Relaxed structures from a DFT study of O on C's site in SiC (P63mc)

They can include metastable forms and reference structures, such as a clean host or a free molecule. Learned potentials proposed many of the starting structures, and made any amorphous part.

A periodic cell (C47OSi48, charge +2), relaxed in DD-RSH-CAM:
96
Lattice="0 0 10.0772 9.2335 5.3309 0 0 10.6619 0" pbc="T T T"
C 0 0.007 1.91
C 1.534 2.662 1.909
C 4.615 2.664 1.886
C 0 5.332 1.887
C 3.077 5.33 1.887
C 6.156 5.33 1.886
C 1.538 7.999 1.887
C 4.62 7.995 1.886
C 7.701 7.992 1.909
C 3.079 10.661 1.886
C 6.159 10.659 1.886
C 7.696 13.33 1.886
Si 0 1.777 2.416
Si 4.614 4.44 2.513
Si 7.683 4.437 2.509
Si 1.537 4.454 2.508
Si -0.001 7.111 2.514
Si 3.077 7.108 2.511
Si 6.146 7.1 2.509
Si 1.549 9.768 2.509
Si 4.619 9.771 2.514
Si 7.696 9.784 2.509
Si 3.087 12.431 2.508
Si 6.155 12.438 2.511
O 0.004 1.784 4.405
C 3.056 1.769 4.407
C 1.523 4.428 4.407
C 4.617 4.442 4.411
C 7.698 4.463 4.408
C 0 7.107 4.412
C 3.078 7.106 4.409
C 6.177 7.1 4.408
C 1.536 9.794 4.408
C 4.617 9.772 4.412
C 7.711 9.759 4.408
C 6.155 12.439 4.409
Si 4.623 2.67 5.042
Si 0.001 5.34 5.049
Si 3.086 5.333 5.042
Si 6.148 5.326 5.049
Si 1.54 7.988 5.043
Si 4.611 8 5.042
Si 3.087 10.657 5.048
Si 6.15 10.665 5.042
Si 7.696 13.318 5.043
Si 1.622 2.713 5.066
Si 7.61 8.046 5.069
Si 0.001 10.555 5.072
C 0.001 0.018 6.911
C 1.523 2.655 6.909
C 0.001 5.332 6.927
C 3.077 5.329 6.924
C 6.155 5.33 6.927
C 1.54 7.998 6.924
C 4.62 7.995 6.924
C 7.713 7.986 6.91
C 3.08 10.661 6.926
C 6.159 10.66 6.924
C 4.616 13.325 6.924
C 7.695 13.329 6.924
Si 0.002 3.566 7.561
Si 3.087 3.558 7.558
Si 1.542 6.221 7.561
Si 4.616 6.219 7.561
Si 7.685 6.213 7.561
Si 0.002 8.875 7.56
Si 3.081 8.883 7.561
Si 6.15 8.889 7.56
Si 1.552 11.544 7.561
Si 4.621 11.55 7.56
Si 7.696 11.552 7.561
Si 6.156 14.214 7.561
C 1.541 0.89 9.451
C 0.003 3.553 9.451
C 3.075 3.551 9.452
C 6.156 3.554 9.451
C 1.541 6.221 9.451
C 4.618 6.219 9.452
C 7.697 6.22 9.452
C 0.003 8.891 9.454
C 3.082 8.885 9.452
C 6.164 8.882 9.454
C 4.62 11.55 9.451
C 7.698 11.552 9.452
Si 0.001 0.001 10.064
Si 1.54 2.665 10.064
Si 0.002 5.337 10.071
Si 3.077 5.333 10.073
Si 6.151 5.327 10.071
Si 1.543 7.996 10.073
Si 4.617 7.994 10.072
Si 7.697 7.996 10.064
Si 3.085 10.659 10.071
Si 6.159 10.664 10.072
Si 4.619 13.325 10.073
Si 7.693 13.327 10.073

A periodic cell (C47OSi48, charge +1, net moment 1 μB), relaxed in DD-RSH-CAM:
96
Lattice="0 0 10.0772 9.2335 5.3309 0 0 10.6619 0" pbc="T T T"
Si 4.617 7.993 0.008
Si 7.707 7.989 0.005
Si 6.158 10.665 0.007
C 1.556 2.655 1.889
C 0.005 5.325 1.886
C 3.082 5.322 1.886
C 6.162 5.328 1.885
C 1.544 7.986 1.881
C 4.627 7.988 1.895
C 7.732 7.974 1.938
C 0.015 10.649 1.889
C 3.087 10.655 1.885
C 6.166 10.657 1.894
C 4.627 13.327 1.881
C 7.704 13.326 1.886
Si 0.052 1.744 2.462
Si 1.542 4.439 2.506
Si 4.622 4.438 2.517
Si 0.005 7.102 2.517
Si 3.082 7.099 2.517
Si 6.16 7.098 2.523
Si 1.56 9.753 2.51
Si 4.625 9.767 2.518
Si 7.703 9.774 2.522
Si 3.104 12.428 2.51
Si 6.163 12.438 2.517
Si 7.696 15.1 2.506
O 0.311 1.592 4.267
C 1.521 4.402 4.401
C 4.623 4.445 4.412
C 7.718 4.476 4.401
C 0.002 7.102 4.413
C 3.065 7.093 4.412
C 6.124 7.094 4.413
C 1.563 9.751 4.407
C 4.621 9.769 4.414
C 7.687 9.816 4.411
C 3.106 12.429 4.408
C 6.16 12.461 4.412
Si 1.613 2.658 5.027
Si 4.633 2.675 5.039
Si 0.001 5.328 5.044
Si 3.082 5.319 5.038
Si 6.16 5.332 5.044
Si 1.542 7.976 5.04
Si 4.598 7.994 5.049
Si 0.046 10.595 5.027
Si 3.095 10.651 5.04
Si 6.146 10.682 5.048
Si 7.706 13.332 5.038
Si 7.445 8.148 5.158
C 0.007 0.022 6.89
C 1.522 2.647 6.889
C 4.618 2.666 6.924
C 0.002 5.325 6.926
C 3.078 5.327 6.923
C 6.16 5.33 6.926
C 1.539 7.993 6.924
C 4.611 7.995 6.935
C 3.08 10.659 6.925
C 6.153 10.667 6.935
C 7.697 13.329 6.922
C 7.678 8.004 6.98
Si 3.08 3.552 7.545
Si 0.002 8.883 7.544
Si 0 3.552 7.557
Si 1.541 6.216 7.558
Si 4.619 6.219 7.559
Si 7.694 6.22 7.558
Si 3.077 8.882 7.562
Si 6.139 8.894 7.584
Si 1.547 11.545 7.554
Si 7.696 11.55 7.559
Si 4.618 11.553 7.562
Si 6.16 14.215 7.558
C 3.081 3.551 9.442
C 0.006 8.885 9.442
C 1.543 11.548 9.446
C 0.011 3.549 9.454
C 1.544 6.216 9.45
C 4.622 6.218 9.453
C 7.704 6.214 9.453
C 3.083 8.883 9.454
C 6.158 8.885 9.484
C 4.62 11.549 9.453
C 7.7 11.547 9.453
C 6.162 14.214 9.451
Si 1.549 2.662 10.063
Si 0.005 5.331 10.071
Si 3.082 5.33 10.071
Si 6.158 5.327 10.072
Si 1.545 7.992 10.069
Si 0.007 10.654 10.063
Si 3.085 10.657 10.072
Si 4.623 13.323 10.069
Si 7.698 13.324 10.071

A periodic cell (C47OSi48), relaxed in DD-RSH-CAM:
96
Lattice="0 0 10.0772 9.2335 5.3309 0 0 10.6619 0" pbc="T T T"
Si 6.154 5.331 -0.001
Si 4.613 7.997 0.019
Si 7.702 7.992 0.016
Si 3.079 10.661 0
Si 6.151 10.667 0.016
Si 9.232 10.662 -0.001
C 1.563 2.664 1.872
C -0.001 5.326 1.889
C 3.082 5.323 1.885
C 6.159 5.333 1.89
C 1.546 7.981 1.88
C 4.627 7.989 1.905
C 7.738 7.972 1.948
C 0.012 10.627 1.863
C 3.084 10.658 1.89
C 6.162 10.659 1.9
C 4.626 13.328 1.884
C 7.701 13.323 1.885
Si 0.072 1.722 2.441
Si 1.538 4.441 2.505
Si 4.621 4.441 2.521
Si 0.004 7.102 2.52
Si 3.084 7.098 2.525
Si 1.557 9.747 2.513
Si 4.624 9.768 2.528
Si 7.698 9.774 2.547
Si 3.098 12.434 2.522
Si 6.16 12.438 2.525
Si 7.693 15.098 2.502
Si 6.165 7.103 2.551
O 0.522 1.422 4.1
C 1.515 4.411 4.395
C 4.623 4.45 4.414
C 7.715 4.477 4.395
C 0.002 7.108 4.415
C 3.074 7.092 4.418
C 6.144 7.117 4.436
C 1.574 9.723 4.411
C 4.621 9.772 4.421
C 7.659 9.841 4.426
C 3.099 12.444 4.421
C 6.153 12.469 4.417
Si 1.531 2.647 5.015
Si 4.623 2.679 5.04
Si 3.076 5.315 5.032
Si 6.162 5.353 5.04
Si 1.55 7.968 5.042
Si 0.053 10.605 5.001
Si 3.093 10.655 5.038
Si 9.217 10.657 5.037
Si 7.703 13.338 5.033
Si 4.619 7.994 5.05
Si 7.655 8.083 5.14
Si 6.144 10.685 5.05
C 0.002 0.031 6.881
C 1.512 2.647 6.896
C 4.613 2.671 6.927
C 3.071 5.328 6.921
C 6.157 5.335 6.928
C 1.536 7.993 6.927
C 4.606 7.999 6.941
C 3.077 10.661 6.928
C 6.143 10.673 6.942
C 9.228 10.656 6.926
C 7.692 13.333 6.92
C 7.638 8.027 7.021
Si 3.069 3.55 7.537
Si 9.232 14.222 7.532
Si 6.154 3.559 7.556
Si 1.533 6.215 7.556
Si 4.614 6.222 7.558
Si 7.688 6.242 7.558
Si 3.074 8.884 7.562
Si 6.13 8.899 7.598
Si 9.212 8.877 7.56
Si 1.542 11.55 7.551
Si 4.612 11.559 7.564
Si 7.69 11.551 7.557
C 1.538 0.888 9.443
C 3.077 3.555 9.437
C 0.002 8.883 9.431
C 0.005 3.555 9.461
C 6.158 3.555 9.452
C 1.539 6.217 9.45
C 4.618 6.222 9.455
C 7.699 6.215 9.457
C 3.078 8.885 9.458
C 6.146 8.892 9.502
C 7.693 11.549 9.454
C 4.614 11.554 9.458
Si 1.546 2.667 10.059
Si 4.617 2.667 10.072
Si 3.078 5.33 10.071
Si 1.54 7.992 10.068
Si 0.002 10.649 10.055
Si 7.695 13.326 10.07

A periodic cell (C47OSi48, charge +1, atomic moments summing to 0.4 μB), relaxed in r2SCAN:
96
Lattice="0 0 10.0772 9.2335 5.3309 0 0 10.6619 0" pbc="T T T"
Si 0 0.013 0.005
Si 1.542 7.997 0.009
Si 7.692 13.329 0.009
C 0 0.041 1.937
C 1.539 2.686 1.888
C 4.61 2.674 1.885
C 3.083 5.341 1.881
C 6.157 5.337 1.885
C 1.54 8.008 1.894
C 4.621 8.006 1.885
C 7.69 8.017 1.888
C 3.075 10.67 1.885
C 6.148 10.673 1.881
C 9.232 10.673 1.885
C 7.692 13.34 1.896
Si 9.23 7.168 2.449
Si 3.076 1.781 2.505
Si 4.616 4.45 2.516
Si 1.543 4.472 2.509
Si 7.686 4.451 2.524
Si 3.081 7.116 2.516
Si 6.152 7.111 2.505
Si 1.544 9.78 2.523
Si 4.614 9.781 2.516
Si 7.686 9.803 2.509
Si 6.149 12.448 2.517
Si 9.232 12.45 2.518
O 9.229 7.476 4.264
C 3.037 1.781 4.401
C 4.621 4.448 4.412
C 1.546 4.474 4.407
C 3.099 7.103 4.412
C 6.194 7.11 4.4
C 1.573 9.744 4.41
C 4.612 9.779 4.412
C 7.686 9.807 4.407
C 6.136 12.437 4.411
C 9.232 12.443 4.413
C 7.666 15.082 4.414
Si 1.581 2.739 5.032
Si 4.61 2.676 5.039
Si 3.096 5.343 5.04
Si 6.159 5.333 5.045
Si -0.001 5.351 5.042
Si 1.549 7.978 5.05
Si 4.625 8.005 5.039
Si 7.648 8.073 5.032
Si 3.075 10.663 5.044
Si 6.138 10.677 5.041
Si 7.685 13.312 5.051
Si 0.007 10.367 5.16
C 1.515 2.66 6.891
C 4.614 2.667 6.923
C -0.001 5.334 6.925
C 3.079 5.332 6.924
C 6.158 5.335 6.926
C 1.542 7.989 6.936
C 4.619 7.998 6.922
C 7.716 7.99 6.892
C 3.074 10.666 6.925
C 6.153 10.663 6.924
C 7.69 13.321 6.937
C 9.232 15.974 6.982
Si 3.079 3.557 7.546
Si 6.154 8.887 7.545
Si 1.538 0.887 7.558
Si 0 3.563 7.553
Si 6.157 3.555 7.56
Si 1.543 6.217 7.563
Si 4.619 6.223 7.558
Si 7.695 6.217 7.558
Si 0 8.865 7.583
Si 3.078 8.886 7.559
Si 7.691 11.55 7.563
Si 4.614 11.553 7.558
C 0 3.559 9.445
C 3.077 3.558 9.442
C 4.618 6.226 9.45
C 6.158 8.889 9.442
C 4.617 11.557 9.449
C 1.54 0.9 9.453
C 6.157 3.559 9.453
C 1.539 6.223 9.453
C 7.694 6.23 9.453
C 0.001 8.886 9.484
C 3.078 8.891 9.453
C 7.696 11.555 9.454
Si 1.541 2.677 10.062
Si 4.618 2.67 10.072
Si 0 5.34 10.073
Si 3.078 5.339 10.07
Si 6.153 5.335 10.072
Si 4.615 8.001 10.071
Si 7.691 8.007 10.062
Si 3.08 10.666 10.072
Si 6.155 10.67 10.069
